Relaxed structures from a DFT study of Co at the coincidence interface of Cu(111) with N-terminated TiN(111)

They can include metastable forms and reference structures, such as a clean host or a free molecule. Learned potentials proposed many of the starting structures, and made any amorphous part.

A periodic cell (CoCu83N36Ti27, net moment 1.8 μB), relaxed in r2SCAN with the first 30 atoms held:
147
Lattice="7.5849 4.3791 0 -7.5849 4.3791 0 0 0 22.9093" pbc="T T T"
Ti -0.851 1.461 18.439
Ti -3.37 2.925 18.439
Ti 1.687 2.925 18.439
Ti -5.907 4.39 18.439
Ti -0.851 4.391 18.439
Ti 4.206 4.391 18.439
Ti -3.379 5.839 18.439
Ti 1.677 5.84 18.439
Ti -0.841 7.304 18.439
N -5.062 2.926 19.383
N -0.005 2.925 19.383
N 5.052 2.926 19.383
N -0.005 0.006 19.515
N -2.533 1.466 19.525
N 2.523 1.466 19.525
N -2.533 4.385 19.515
N 2.523 4.385 19.515
N -0.005 5.845 19.525
Cu -1.255 0.756 21.129
Cu -2.557 2.927 21.129
Cu 2.499 2.927 21.129
Cu -6.315 5.093 21.129
Cu -3.784 5.135 21.129
Cu -1.259 5.093 21.129
Cu 1.273 5.135 21.129
Cu 3.798 5.093 21.129
Cu -0.029 7.306 21.129
Cu -5.062 2.926 21.278
Cu -0.005 2.925 21.278
Cu 5.052 2.926 21.278
Cu -1.301 2.195 0.314
Cu 1.245 2.184 0.318
Cu 3.756 2.196 0.314
Cu -5.074 4.397 0.316
Cu -2.552 4.385 0.271
Cu -0.017 4.396 0.316
Cu 2.505 4.384 0.271
Cu 5.038 4.396 0.316
Cu 7.561 4.385 0.27
Cu -1.282 6.563 0.318
Cu 1.228 6.575 0.315
Cu 3.774 6.564 0.318
Cu -0.044 1.461 2.37
Cu 2.486 1.467 2.382
Cu -3.83 3.658 2.368
Cu -1.309 3.658 2.366
Cu 1.226 3.657 2.37
Cu 3.748 3.658 2.369
Cu 6.283 3.657 2.368
Cu -2.572 5.842 2.369
Cu -0.041 5.845 2.382
Cu 2.485 5.841 2.369
Cu 5.013 5.845 2.382
Cu 1.219 8.039 2.367
Cu 1.205 0.739 4.435
Cu -2.587 2.928 4.431
Cu -0.058 2.927 4.433
Cu 2.47 2.928 4.437
Cu 4.998 2.927 4.435
Cu -3.85 5.119 4.434
Cu -1.321 5.116 4.432
Cu 1.208 5.116 4.436
Cu 3.734 5.117 4.436
Cu 6.259 5.115 4.434
Cu -0.058 7.306 4.431
Cu 2.47 7.308 4.432
Cu -1.344 2.197 6.494
Cu 1.192 2.199 6.503
Cu 3.712 2.199 6.505
Cu -5.13 4.397 6.499
Cu -2.603 4.39 6.482
Cu -0.07 4.392 6.499
Cu 2.456 4.386 6.494
Cu 4.977 4.389 6.509
Cu 7.509 4.387 6.483
Cu -1.337 6.576 6.495
Cu 1.187 6.578 6.494
Cu 3.72 6.577 6.496
Cu -0.099 1.458 8.541
Cu -3.869 3.662 8.547
Cu -1.361 3.668 8.542
Cu -2.625 5.84 8.547
Cu 2.431 5.839 8.546
Cu 1.171 8.045 8.546
Cu 2.431 1.482 8.611
Cu 1.193 3.661 8.568
Cu 3.68 3.656 8.586
Cu 6.242 3.66 8.555
Cu 4.963 5.849 8.589
Cu -0.097 5.853 8.585
Cu -0.099 2.926 10.489
Cu 4.964 2.924 10.507
Cu 2.445 7.309 10.498
Cu 1.128 0.736 10.622
Cu -3.914 5.112 10.624
Cu -1.385 5.13 10.635
Cu 1.13 5.126 10.625
Cu 3.677 5.133 10.628
Cu 6.194 5.107 10.64
Cu -2.603 2.929 10.651
Cu -0.076 7.306 10.654
Co 2.399 2.932 10.83
N 2.546 4.382 12.248
N 0.004 0.009 12.251
N -2.527 1.459 12.26
N -2.527 4.388 12.25
N -5.041 5.842 12.258
N 0.005 5.837 12.259
N -5.05 2.923 12.392
N 0.015 2.923 12.38
N -2.517 7.303 12.397
Ti 0.845 1.459 13.342
Ti -1.69 2.925 13.322
Ti -4.21 4.398 13.336
Ti 0.844 4.39 13.345
Ti 5.908 4.39 13.34
Ti -1.677 5.839 13.338
Ti 3.376 5.832 13.34
Ti 0.845 7.304 13.325
Ti 3.38 2.926 13.35
N -0.839 1.465 14.657
N -3.362 2.924 14.655
N 1.693 2.924 14.659
N -5.896 4.386 14.656
N -0.84 4.383 14.657
N 4.219 4.385 14.665
N -3.366 5.842 14.665
N 1.689 5.841 14.656
N -0.834 7.303 14.66
Ti 0.005 0.005 15.887
Ti -2.522 1.465 15.887
Ti 2.53 1.464 15.891
Ti -5.052 2.924 15.886
Ti 0.005 2.924 15.886
Ti 5.061 2.924 15.891
Ti -2.522 4.382 15.886
Ti 2.531 4.384 15.891
Ti 0.006 5.844 15.887
N 0.844 1.464 17.117
N -1.688 2.925 17.115
N 3.37 2.925 17.117
N -4.211 4.386 17.116
N 0.843 4.386 17.117
N 5.901 4.386 17.116
N -1.684 5.843 17.116
N 3.373 5.844 17.116
N 0.841 7.304 17.116

A periodic cell (CoCu83N36Ti27, net moment 2 μB), relaxed in r2SCAN with the first 30 atoms held:
147
Lattice="7.5849 4.3791 0 -7.5849 4.3791 0 0 0 22.9093" pbc="T T T"
Ti -0.851 1.461 18.439
Ti -3.37 2.925 18.439
Ti 1.687 2.925 18.439
Ti -5.907 4.39 18.439
Ti -0.851 4.391 18.439
Ti 4.206 4.391 18.439
Ti -3.379 5.839 18.439
Ti 1.677 5.84 18.439
Ti -0.841 7.304 18.439
N -5.062 2.926 19.383
N -0.005 2.925 19.383
N 5.052 2.926 19.383
N -0.005 0.006 19.515
N -2.533 1.466 19.525
N 2.523 1.466 19.525
N -2.533 4.385 19.515
N 2.523 4.385 19.515
N -0.005 5.845 19.525
Cu -1.255 0.756 21.129
Cu -2.557 2.927 21.129
Cu 2.499 2.927 21.129
Cu -6.315 5.093 21.129
Cu -3.784 5.135 21.129
Cu -1.259 5.093 21.129
Cu 1.273 5.135 21.129
Cu 3.798 5.093 21.129
Cu -0.029 7.306 21.129
Cu -5.062 2.926 21.278
Cu -0.005 2.925 21.278
Cu 5.052 2.926 21.278
Cu -0.005 0.005 0.271
Cu -1.282 2.194 0.316
Cu 1.264 2.184 0.316
Cu 3.774 2.194 0.316
Cu -5.055 4.396 0.316
Cu -2.534 4.384 0.271
Cu 0.001 4.395 0.315
Cu 2.523 4.384 0.271
Cu 5.057 4.395 0.316
Cu -1.264 6.563 0.316
Cu 1.245 6.574 0.316
Cu 3.792 6.563 0.316
Cu -2.533 1.465 2.381
Cu -0.006 1.461 2.368
Cu 2.522 1.465 2.381
Cu -6.328 3.657 2.368
Cu -3.793 3.655 2.368
Cu -1.272 3.657 2.368
Cu 1.263 3.656 2.368
Cu 3.784 3.657 2.368
Cu 6.32 3.656 2.368
Cu -2.534 5.839 2.368
Cu -0.006 5.844 2.381
Cu 2.522 5.84 2.369
Cu -1.267 0.736 4.434
Cu 1.26 0.736 4.434
Cu -5.06 2.925 4.434
Cu -2.531 2.926 4.434
Cu -0.003 2.925 4.433
Cu 2.525 2.926 4.434
Cu 5.053 2.925 4.433
Cu -3.797 5.115 4.432
Cu -1.268 5.115 4.434
Cu 1.261 5.115 4.434
Cu 3.79 5.116 4.432
Cu -0.003 7.304 4.432
Cu -0.001 0.003 6.485
Cu -3.791 2.195 6.499
Cu -1.271 2.194 6.499
Cu 1.265 2.194 6.498
Cu 3.786 2.195 6.499
Cu -5.059 4.39 6.499
Cu -2.533 4.387 6.485
Cu -0.002 4.391 6.498
Cu 2.529 4.387 6.485
Cu 5.056 4.39 6.498
Cu -1.265 6.573 6.498
Cu 1.258 6.573 6.5
Cu -2.528 1.466 8.597
Cu -0.006 1.456 8.55
Cu 2.525 1.469 8.597
Cu -6.329 3.663 8.552
Cu -3.784 3.659 8.551
Cu -1.271 3.664 8.55
Cu 1.272 3.657 8.55
Cu 3.785 3.668 8.551
Cu 6.332 3.655 8.551
Cu -2.538 5.834 8.551
Cu -0.004 5.844 8.597
Cu 2.524 5.835 8.552
Cu -5.059 2.925 10.5
Co -0.002 2.925 10.528
Cu 5.054 2.925 10.499
Cu 1.257 0.753 10.645
Cu -2.513 2.921 10.644
Cu 2.551 2.926 10.646
Cu -1.281 5.136 10.647
Cu 1.248 5.102 10.643
Cu 6.306 5.093 10.646
Cu -3.809 5.096 10.651
Cu 3.78 5.135 10.652
Cu 0.02 7.303 10.651
N -2.532 1.462 12.265
N 2.529 1.463 12.265
N -2.532 4.388 12.252
N 2.531 4.383 12.252
N 7.58 4.38 12.251
N -0.002 5.846 12.265
N -5.058 2.924 12.396
N -0.002 2.924 12.372
N 5.055 2.924 12.395
Ti 0.847 1.453 13.339
Ti -1.701 2.925 13.339
Ti 3.363 2.924 13.335
Ti -4.212 4.389 13.341
Ti 0.849 4.397 13.338
Ti 5.9 4.391 13.335
Ti -1.684 5.839 13.335
Ti 3.371 5.84 13.341
Ti 0.836 7.305 13.34
N -0.846 1.464 14.656
N -3.371 2.925 14.659
N 1.683 2.924 14.657
N -5.904 4.386 14.659
N -0.846 4.385 14.656
N 4.21 4.385 14.662
N -3.375 5.843 14.662
N 1.681 5.842 14.659
N -0.844 7.304 14.662
Ti -0.004 0.008 15.887
Ti -2.529 1.466 15.888
Ti 2.523 1.466 15.888
Ti -5.06 2.925 15.887
Ti -0.003 2.925 15.886
Ti 5.053 2.924 15.89
Ti -2.529 4.384 15.887
Ti 2.523 4.383 15.887
Ti -0.004 5.841 15.888
N 0.84 1.464 17.116
N -1.691 2.925 17.116
N 3.366 2.925 17.117
N -4.217 4.386 17.116
N 0.84 4.386 17.117
N 5.896 4.386 17.117
N -1.688 5.844 17.117
N 3.368 5.843 17.116
N 0.837 7.304 17.115

A periodic cell (CoCu83N36Ti27, net moment 1.8 μB), relaxed in r2SCAN with the first 30 atoms held:
147
Lattice="7.5849 4.3791 0 -7.5849 4.3791 0 0 0 22.9093" pbc="T T T"
Ti -0.851 1.461 18.439
Ti -3.37 2.925 18.439
Ti 1.687 2.925 18.439
Ti -5.907 4.39 18.439
Ti -0.851 4.391 18.439
Ti 4.206 4.391 18.439
Ti -3.379 5.839 18.439
Ti 1.677 5.84 18.439
Ti -0.841 7.304 18.439
N -5.062 2.926 19.383
N -0.005 2.925 19.383
N 5.052 2.926 19.383
N -0.005 0.006 19.515
N -2.533 1.466 19.525
N 2.523 1.466 19.525
N -2.533 4.385 19.515
N 2.523 4.385 19.515
N -0.005 5.845 19.525
Cu -1.255 0.756 21.129
Cu -2.557 2.927 21.129
Cu 2.499 2.927 21.129
Cu -6.315 5.093 21.129
Cu -3.784 5.135 21.129
Cu -1.259 5.093 21.129
Cu 1.273 5.135 21.129
Cu 3.798 5.093 21.129
Cu -0.029 7.306 21.129
Cu -5.062 2.926 21.278
Cu -0.005 2.925 21.278
Cu 5.052 2.926 21.278
Cu -0.006 0.005 0.271
Cu -1.283 2.194 0.316
Cu 1.263 2.184 0.316
Cu 3.774 2.195 0.316
Cu -5.057 4.395 0.316
Cu -2.535 4.384 0.271
Cu 0 4.395 0.315
Cu 2.522 4.383 0.27
Cu 5.056 4.395 0.316
Cu -1.265 6.563 0.316
Cu 1.245 6.573 0.316
Cu 3.792 6.563 0.315
Cu -2.536 1.465 2.382
Cu -0.009 1.46 2.369
Cu 2.521 1.465 2.38
Cu -6.33 3.656 2.368
Cu -3.795 3.655 2.368
Cu -1.274 3.657 2.366
Cu 1.261 3.656 2.367
Cu 3.783 3.657 2.368
Cu 6.318 3.656 2.366
Cu -2.536 5.839 2.368
Cu -0.007 5.844 2.382
Cu 2.52 5.838 2.367
Cu -1.27 0.735 4.434
Cu 1.258 0.735 4.431
Cu -5.062 2.923 4.431
Cu -2.533 2.925 4.434
Cu -0.007 2.926 4.431
Cu 2.523 2.926 4.431
Cu 5.052 2.926 4.431
Cu -3.797 5.114 4.431
Cu -1.27 5.114 4.434
Cu 1.259 5.115 4.433
Cu 3.786 5.115 4.434
Cu -0.006 7.305 4.433
Cu -0.003 0.007 6.487
Cu -3.795 2.192 6.498
Cu -1.274 2.195 6.499
Cu 1.26 2.195 6.495
Cu 3.785 2.195 6.495
Cu -5.061 4.387 6.494
Cu -2.534 4.386 6.487
Cu -0.006 4.391 6.497
Cu 2.524 4.383 6.487
Cu 5.054 4.39 6.498
Cu -1.265 6.574 6.497
Cu 1.255 6.572 6.498
Cu -2.534 1.466 8.595
Cu -0.012 1.455 8.553
Co 2.522 1.466 8.584
Cu -6.332 3.664 8.55
Cu -3.786 3.656 8.552
Cu -1.276 3.665 8.552
Cu 1.27 3.657 8.55
Cu 3.782 3.666 8.553
Cu 6.328 3.656 8.552
Cu -2.539 5.835 8.551
Cu -0.006 5.845 8.593
Cu 2.517 5.834 8.552
Cu -5.063 2.929 10.498
Cu -0.002 2.923 10.498
Cu 5.047 2.922 10.499
Cu -2.508 2.922 10.648
Cu -1.278 5.134 10.648
Cu 1.244 5.099 10.646
Cu 3.776 5.14 10.649
Cu 6.296 5.093 10.648
Cu 0.014 7.301 10.647
Cu 1.245 0.754 10.651
Cu 2.545 2.927 10.651
Cu -3.81 5.095 10.651
N 0 0.005 12.249
N -2.531 4.385 12.249
N 2.527 4.382 12.249
N -2.53 1.463 12.261
N 2.527 1.463 12.267
N -0.001 5.843 12.26
N -5.058 2.923 12.394
N -0.002 2.924 12.394
N 5.056 2.924 12.395
Ti 0.844 1.46 13.337
Ti -1.693 2.925 13.336
Ti 3.364 2.925 13.336
Ti -4.213 4.39 13.337
Ti 0.844 4.39 13.335
Ti 5.901 4.391 13.337
Ti -1.684 5.839 13.336
Ti 3.372 5.838 13.337
Ti 0.835 7.304 13.334
N -0.847 1.463 14.659
N -3.372 2.924 14.659
N 1.685 2.925 14.661
N -5.903 4.385 14.66
N -0.847 4.386 14.659
N 4.21 4.386 14.659
N -3.375 5.842 14.66
N 1.682 5.842 14.659
N -0.843 7.304 14.659
Ti -0.004 0.006 15.887
Ti -2.531 1.464 15.889
Ti 2.525 1.465 15.889
Ti -5.06 2.924 15.888
Ti -0.004 2.924 15.888
Ti 5.054 2.925 15.888
Ti -2.531 4.384 15.888
Ti 2.526 4.385 15.888
Ti -0.003 5.843 15.888
N 0.84 1.464 17.116
N -1.691 2.925 17.116
N 3.366 2.925 17.116
N -4.216 4.386 17.117
N 0.84 4.387 17.116
N 5.897 4.386 17.116
N -1.688 5.843 17.116
N 3.368 5.843 17.116
N 0.837 7.304 17.116

A periodic cell (CoCu83N36Ti27, net moment 1.9 μB), relaxed in r2SCAN with the first 30 atoms held:
147
Lattice="7.5849 4.3791 0 -7.5849 4.3791 0 0 0 22.9093" pbc="T T T"
Ti -0.851 1.461 18.439
Ti -3.37 2.925 18.439
Ti 1.687 2.925 18.439
Ti -5.907 4.39 18.439
Ti -0.851 4.391 18.439
Ti 4.206 4.391 18.439
Ti -3.379 5.839 18.439
Ti 1.677 5.84 18.439
Ti -0.841 7.304 18.439
N -5.062 2.926 19.383
N -0.005 2.925 19.383
N 5.052 2.926 19.383
N -0.005 0.006 19.515
N -2.533 1.466 19.525
N 2.523 1.466 19.525
N -2.533 4.385 19.515
N 2.523 4.385 19.515
N -0.005 5.845 19.525
Cu -1.255 0.756 21.129
Cu -2.557 2.927 21.129
Cu 2.499 2.927 21.129
Cu -6.315 5.093 21.129
Cu -3.784 5.135 21.129
Cu -1.259 5.093 21.129
Cu 1.273 5.135 21.129
Cu 3.798 5.093 21.129
Cu -0.029 7.306 21.129
Cu -5.062 2.926 21.278
Cu -0.005 2.925 21.278
Cu 5.052 2.926 21.278
Cu -0.007 0.005 0.271
Cu -1.284 2.195 0.316
Cu 1.263 2.184 0.316
Cu 3.772 2.195 0.315
Cu -5.057 4.396 0.315
Cu -2.536 4.384 0.271
Cu -0.001 4.396 0.315
Cu 2.521 4.384 0.271
Cu 5.056 4.396 0.315
Cu -1.266 6.564 0.315
Cu 1.244 6.574 0.315
Cu 3.791 6.564 0.316
Cu -2.537 1.466 2.38
Cu -0.01 1.461 2.369
Cu 2.519 1.466 2.381
Cu -6.332 3.657 2.366
Cu -3.797 3.657 2.368
Cu -1.276 3.658 2.368
Cu 1.26 3.657 2.367
Cu 3.782 3.658 2.368
Cu 6.316 3.657 2.368
Cu -2.539 5.841 2.367
Cu -0.009 5.846 2.381
Cu 2.518 5.841 2.368
Cu -1.273 0.738 4.433
Cu 1.256 0.736 4.432
Cu -5.065 2.927 4.433
Cu -2.536 2.927 4.433
Cu -0.009 2.927 4.432
Cu 2.521 2.927 4.431
Cu 5.048 2.927 4.433
Cu -3.801 5.117 4.433
Cu -1.274 5.118 4.432
Cu 1.256 5.118 4.431
Cu 3.785 5.117 4.431
Cu -0.008 7.307 4.433
Cu -0.009 0.007 6.484
Cu -3.797 2.197 6.497
Cu -1.275 2.198 6.501
Cu 1.258 2.194 6.495
Cu 3.778 2.198 6.5
Cu -5.064 4.391 6.497
Cu -2.539 4.389 6.484
Cu -0.01 4.394 6.495
Cu 2.523 4.389 6.48
Cu 5.051 4.394 6.497
Cu -1.272 6.577 6.497
Cu 1.251 6.575 6.5
Co 1.264 3.662 8.545
Cu -2.541 1.469 8.597
Cu -0.018 1.458 8.552
Cu 2.517 1.469 8.596
Cu -6.337 3.669 8.551
Cu -3.791 3.66 8.551
Cu -1.282 3.668 8.551
Cu 3.777 3.669 8.551
Cu 6.323 3.66 8.551
Cu -2.546 5.837 8.551
Cu 2.513 5.838 8.551
Cu -0.012 5.85 8.597
Cu -5.067 2.928 10.499
Cu -0.008 2.929 10.505
Cu 5.046 2.927 10.499
Cu 1.24 0.76 10.645
Cu -2.518 2.925 10.65
Cu -3.818 5.097 10.649
Cu -1.286 5.136 10.645
Cu 3.767 5.136 10.648
Cu 6.292 5.099 10.649
Cu 2.537 2.925 10.651
Cu 1.234 5.097 10.654
Cu 0.01 7.308 10.65
N -2.53 4.384 12.25
N 0 0.004 12.251
N -2.53 1.462 12.259
N 2.528 1.464 12.26
N 2.527 4.383 12.256
N 0 5.842 12.262
N -5.057 2.923 12.394
N -0.002 2.923 12.399
N 5.055 2.923 12.393
Ti 0.844 1.459 13.338
Ti -1.693 2.924 13.335
Ti 3.364 2.925 13.335
Ti -4.212 4.39 13.337
Ti 0.845 4.389 13.342
Ti 5.902 4.389 13.338
Ti -1.683 5.838 13.335
Ti 3.373 5.838 13.338
Ti 0.836 7.303 13.336
N -0.846 1.463 14.66
N -3.371 2.925 14.659
N 1.685 2.924 14.661
N -5.903 4.385 14.66
N -0.847 4.385 14.66
N 4.211 4.385 14.66
N -3.374 5.842 14.66
N 1.682 5.842 14.66
N -0.843 7.304 14.659
Ti -0.003 0.005 15.887
Ti -2.531 1.465 15.888
Ti 2.526 1.464 15.888
Ti -5.059 2.924 15.888
Ti -0.004 2.924 15.889
Ti 5.053 2.924 15.888
Ti -2.531 4.384 15.888
Ti 2.526 4.385 15.889
Ti -0.003 5.844 15.888
N 0.84 1.464 17.116
N -1.691 2.925 17.117
N 3.366 2.925 17.116
N -4.216 4.386 17.117
N 0.84 4.386 17.116
N 5.897 4.386 17.116
N -1.688 5.843 17.116
N 3.369 5.843 17.117
N 0.837 7.304 17.116

A periodic cell (CoCu84N36Ti27, net moment 1.4 μB), relaxed in r2SCAN with the first 30 atoms held:
148
Lattice="7.5849 4.3791 0 -7.5849 4.3791 0 0 0 22.9093" pbc="T T T"
Ti -0.851 1.461 18.439
Ti -3.37 2.925 18.439
Ti 1.687 2.925 18.439
Ti -5.907 4.39 18.439
Ti -0.851 4.391 18.439
Ti 4.206 4.391 18.439
Ti -3.379 5.839 18.439
Ti 1.677 5.84 18.439
Ti -0.841 7.304 18.439
N -5.062 2.926 19.383
N -0.005 2.925 19.383
N 5.052 2.926 19.383
N -0.005 0.006 19.515
N -2.533 1.466 19.525
N 2.523 1.466 19.525
N -2.533 4.385 19.515
N 2.523 4.385 19.515
N -0.005 5.845 19.525
Cu -1.255 0.756 21.129
Cu -2.557 2.927 21.129
Cu 2.499 2.927 21.129
Cu -6.315 5.093 21.129
Cu -3.784 5.135 21.129
Cu -1.259 5.093 21.129
Cu 1.273 5.135 21.129
Cu 3.798 5.093 21.129
Cu -0.029 7.306 21.129
Cu -5.062 2.926 21.278
Cu -0.005 2.925 21.278
Cu 5.052 2.926 21.278
Cu 0.016 0.037 0.248
Cu -2.511 4.419 0.248
Cu 2.545 4.417 0.242
Cu -3.765 2.217 0.291
Cu -1.261 2.228 0.298
Cu 1.287 2.213 0.293
Cu 3.795 2.228 0.298
Cu -5.031 4.429 0.288
Cu 0.025 4.43 0.283
Cu 5.081 4.43 0.29
Cu -1.244 6.597 0.294
Cu 1.266 6.603 0.287
Cu -2.483 1.536 2.341
Cu 0.036 1.52 2.328
Cu 2.568 1.525 2.339
Cu -6.284 3.712 2.304
Cu -3.74 3.728 2.319
Cu -1.22 3.729 2.311
Cu 1.31 3.718 2.306
Cu 3.824 3.728 2.313
Cu 6.358 3.726 2.325
Cu -2.495 5.911 2.329
Cu 0.037 5.91 2.321
Cu 2.571 5.906 2.307
Cu 1.325 0.78 4.343
Cu -4.975 3.022 4.339
Cu 0.069 3.02 4.349
Cu 1.331 5.213 4.33
Cu 0.052 7.398 4.348
Cu -1.202 0.837 4.397
Cu -2.43 3.044 4.359
Cu 2.587 3.019 4.356
Cu 5.084 3.044 4.362
Cu -3.726 5.219 4.392
Cu -1.201 5.224 4.353
Cu 3.859 5.226 4.354
Cu 1.345 2.186 6.304
Cu -1.263 6.75 6.345
Cu 1.362 6.716 6.346
Cu 0.057 0.094 6.435
Cu -3.629 2.37 6.354
Cu -4.938 4.488 6.432
Cu 0.1 4.538 6.37
Cu 2.616 4.529 6.364
Cu -2.404 4.551 6.431
Cu 5.111 4.557 6.446
Cu -1.134 2.343 6.458
Cu 3.834 2.335 6.471
Cu 1.394 3.494 8.188
Cu 2.769 6.128 8.297
Cu -0.033 6.204 8.274
Cu -6.198 3.837 8.441
Cu -2.359 1.712 8.538
Cu -3.582 3.871 8.481
Cu -1.064 3.899 8.498
Cu 3.84 3.87 8.506
Cu 6.333 3.885 8.509
Cu -2.444 6.045 8.536
Cu 0.094 1.533 8.552
Cu 2.687 1.555 8.601
Cu 1.297 5.084 9.687
Cu -4.896 3.18 10.375
Cu 0.13 3.092 10.477
Cu 5.145 3.129 10.505
Cu -0.998 5.416 10.542
Cu 3.92 5.411 10.501
Cu 0.159 7.594 10.471
Cu 1.421 0.977 10.631
Cu -2.343 3.225 10.578
Cu 2.636 3.217 10.584
Cu -1.19 0.926 10.696
Cu -3.641 5.328 10.713
Co 1.648 5.816 11.682
N 2.531 4.316 12.34
N -2.547 4.353 12.289
N -5.078 5.825 12.299
N -0.079 5.816 12.344
N 5.025 5.824 12.275
N -0.005 8.735 12.269
N -5.06 2.931 12.362
N -0.009 2.915 12.386
N -2.548 7.284 12.397
Ti 0.829 1.443 13.343
Ti -1.709 2.908 13.332
Ti -4.242 4.345 13.328
Ti 5.886 4.369 13.32
Ti -1.692 5.82 13.345
Ti 3.341 2.916 13.352
Ti 0.803 4.331 13.431
Ti 3.399 5.818 13.408
Ti 0.794 7.322 13.415
N -0.86 1.448 14.667
N -3.376 2.909 14.678
N 1.669 2.898 14.693
N -5.92 4.377 14.679
N -0.869 4.362 14.69
N 4.211 4.37 14.687
N -3.391 5.822 14.677
N 1.671 5.832 14.708
N -0.865 7.3 14.686
Ti -0.017 2.906 15.909
Ti 5.045 2.916 15.903
Ti -2.544 4.369 15.903
Ti 2.516 4.373 15.915
Ti 7.569 4.378 15.904
Ti -5.072 5.828 15.904
Ti -0.015 5.833 15.916
Ti 5.05 5.833 15.903
Ti 2.517 7.295 15.911
N 0.832 1.457 17.125
N -1.696 2.916 17.125
N 3.361 2.916 17.126
N -4.223 4.379 17.128
N 0.833 4.379 17.128
N 5.89 4.379 17.123
N -1.697 5.836 17.126
N 3.363 5.836 17.126
N 0.831 7.297 17.126

A slab (CoCu84N36Ti27, net moment 2.1 μB), relaxed in r2SCAN with the first 30 atoms held:
148
Lattice="7.5849 4.3791 0 -7.5849 4.3791 0 0 0 34.14" pbc="T T F"
Ti -0.851 1.46 12.562
Ti -3.37 2.925 12.562
Ti 1.687 2.925 12.562
Ti -5.908 4.39 12.562
Ti -0.851 4.39 12.562
Ti 4.206 4.39 12.562
Ti -3.38 5.839 12.562
Ti 1.677 5.839 12.562
Ti -0.842 7.304 12.562
N -5.062 2.925 13.506
N -0.005 2.925 13.506
N 5.052 2.925 13.506
N -0.005 0.006 13.638
N -2.534 1.465 13.649
N 2.523 1.465 13.649
N -2.534 4.385 13.638
N 2.523 4.385 13.638
N -0.005 5.844 13.649
Cu -1.256 0.756 15.253
Cu -2.558 2.927 15.253
Cu 2.499 2.927 15.253
Cu -6.316 5.093 15.253
Cu -3.784 5.134 15.253
Cu -1.259 5.093 15.253
Cu 1.273 5.135 15.253
Cu 3.798 5.093 15.253
Cu -0.029 7.306 15.253
Cu -5.062 2.925 15.401
Cu -0.005 2.925 15.401
Cu 5.052 2.925 15.401
Co 1.68 2.924 5.557
N 2.521 1.468 6.427
N -0.002 2.924 6.427
N 2.521 4.381 6.427
N 0.001 0.016 6.51
N -2.534 1.464 6.495
N -5.062 2.924 6.495
N 5.038 2.924 6.51
N -2.534 4.384 6.495
N 0.001 5.833 6.51
Ti -1.68 2.924 7.309
Ti -4.225 4.394 7.309
Ti 5.89 4.391 7.327
Ti -1.695 5.837 7.327
Ti 3.36 5.834 7.309
Ti 0.845 7.304 7.327
Ti 0.815 1.427 7.397
Ti 3.41 2.924 7.397
Ti 0.815 4.422 7.397
N -0.847 1.466 8.821
N -3.375 2.925 8.82
N 1.681 2.925 8.838
N -5.904 4.387 8.822
N -0.847 4.383 8.821
N 4.206 4.385 8.821
N -3.379 5.843 8.821
N 1.681 5.841 8.821
N -0.847 7.304 8.836
Ti -2.533 1.464 9.992
Ti 2.522 1.465 10.015
Ti -5.061 2.923 9.994
Ti -0.003 2.924 10.015
Ti 5.055 2.924 10.005
Ti -2.533 4.383 9.992
Ti 2.522 4.382 10.014
Ti 7.578 4.38 10.004
Ti -0.007 5.847 10.004
N 0.837 1.464 11.24
N -1.693 2.924 11.233
N 3.368 2.924 11.239
N -4.217 4.381 11.233
N 0.837 4.384 11.239
N 5.893 4.385 11.237
N -1.691 5.842 11.237
N 3.368 5.846 11.233
N 0.84 7.303 11.236
Cu -0.005 0.007 17.307
Cu -2.533 4.386 17.307
Cu 2.524 4.386 17.307
Cu -1.281 2.198 17.353
Cu 1.265 2.186 17.354
Cu 3.775 2.198 17.353
Cu -5.054 4.397 17.353
Cu 0.003 4.397 17.353
Cu 5.059 4.397 17.353
Cu -1.263 6.565 17.354
Cu 1.247 6.577 17.354
Cu 3.794 6.565 17.354
Cu -2.533 1.469 19.422
Cu -0.006 1.464 19.408
Cu 2.523 1.469 19.422
Cu -6.328 3.661 19.407
Cu -3.792 3.66 19.407
Cu -1.272 3.661 19.407
Cu 1.265 3.66 19.407
Cu 3.785 3.661 19.407
Cu 6.321 3.659 19.407
Cu -2.534 5.843 19.408
Cu -0.005 5.848 19.422
Cu 2.522 5.843 19.408
Cu -1.266 0.74 21.479
Cu 1.26 0.74 21.48
Cu -5.059 2.93 21.47
Cu -2.531 2.931 21.479
Cu -0.002 2.931 21.47
Cu 2.526 2.931 21.479
Cu 5.054 2.93 21.47
Cu -3.794 5.119 21.479
Cu -1.268 5.119 21.48
Cu 1.262 5.119 21.479
Cu 3.789 5.119 21.48
Cu -0.002 7.31 21.479
Cu -0.003 0.011 23.543
Cu -3.796 2.202 23.542
Cu -1.266 2.202 23.542
Cu 1.261 2.202 23.542
Cu 3.791 2.202 23.542
Cu -5.059 4.39 23.542
Cu -2.531 4.391 23.543
Cu -0.003 4.39 23.542
Cu 2.525 4.391 23.543
Cu 5.054 4.39 23.542
Cu -1.268 6.581 23.542
Cu 1.262 6.581 23.542
Cu -2.528 1.474 25.601
Cu 0 1.474 25.602
Cu 2.529 1.474 25.601
Cu -6.32 3.663 25.602
Cu -3.792 3.663 25.602
Cu -1.264 3.663 25.602
Cu 1.264 3.663 25.602
Cu 3.793 3.663 25.602
Cu 6.321 3.663 25.602
Cu -2.528 5.853 25.602
Cu 0 5.853 25.601
Cu 2.528 5.853 25.602
Cu -1.266 0.743 27.643
Cu 1.263 0.743 27.642
Cu -5.058 2.933 27.643
Cu -2.53 2.933 27.643
Cu -0.001 2.933 27.643
Cu 2.527 2.933 27.643
Cu 5.055 2.933 27.643
Cu -3.794 5.122 27.643
Cu -1.266 5.122 27.643
Cu 1.263 5.122 27.643
Cu 3.791 5.122 27.643
Cu -0.001 7.312 27.643
